Relaxed point defects in InGa2Te3 (C2/m)

Each is one defect in a periodic cell, named by the atoms that it adds and removes. Nearby atoms may have rearranged, and its site needn't be the most stable one. Unless it was free, the lattice is the bulk crystal's, which may come from another functional.

Cd in place of one In atom (CdGa16In7Te24, charge -1), relaxed in r2SCAN+rVV10:
48
Lattice="3.2256 8.262 -8.4619 3.2256 -8.262 -8.4619 -8.7312 2.0655 -8.5756" pbc="T T T"
Te 1.197 2.07 -19.848
Te -2.93 -0.002 -19.039
Te -2.933 4.162 -19.041
Ga 2.123 0.038 -18.428
Cd -1.137 2.071 -18.261
In -1.181 -2.003 -18.137
Ga -4.321 -4.108 -16.76
Ga -4.306 0.036 -16.762
Ga -4.306 4.112 -16.762
Ga -4.318 8.26 -16.754
In 2.072 0.001 -15.833
In 2.067 4.122 -15.832
Ga -1.122 2.061 -15.703
Ga -1.165 -2.046 -15.542
Ga -1.172 6.158 -15.54
Te -3.793 -6.187 -15.119
Te -3.789 -2.051 -15.114
Te -3.768 2.071 -15.106
Te -3.796 6.192 -15.113
Te 3.816 -2.071 -14.944
Te 3.813 2.051 -14.947
Te -0.186 -4.128 -14.163
Te -0.184 0.003 -14.148
Te -0.187 4.119 -14.139
Te -2.102 -2.071 -11.327
Te -2.09 2.071 -11.33
Te -2.098 6.208 -11.325
Te -6.084 0.014 -10.543
Te -6.083 4.144 -10.548
Te 1.527 -4.124 -10.368
Te 1.51 -0.007 -10.371
Te 1.517 4.117 -10.37
Te 1.527 8.248 -10.375
Ga -1.1 -4.156 -9.965
Ga -1.105 -0.005 -9.958
Ga -1.101 4.144 -9.955
In -4.407 -2.121 -9.674
In -4.372 2.071 -9.66
Ga 2.05 -6.203 -8.739
Ga 2.059 -2.069 -8.709
Ga 2.057 2.049 -8.713
Ga 2.053 6.184 -8.732
In -1.136 -0.014 -7.367
In -1.131 4.133 -7.364
Ga -4.397 2.06 -7.07
Te 0.573 -2.089 -6.468
Te 0.571 2.048 -6.466
Te -3.418 -0.017 -5.704
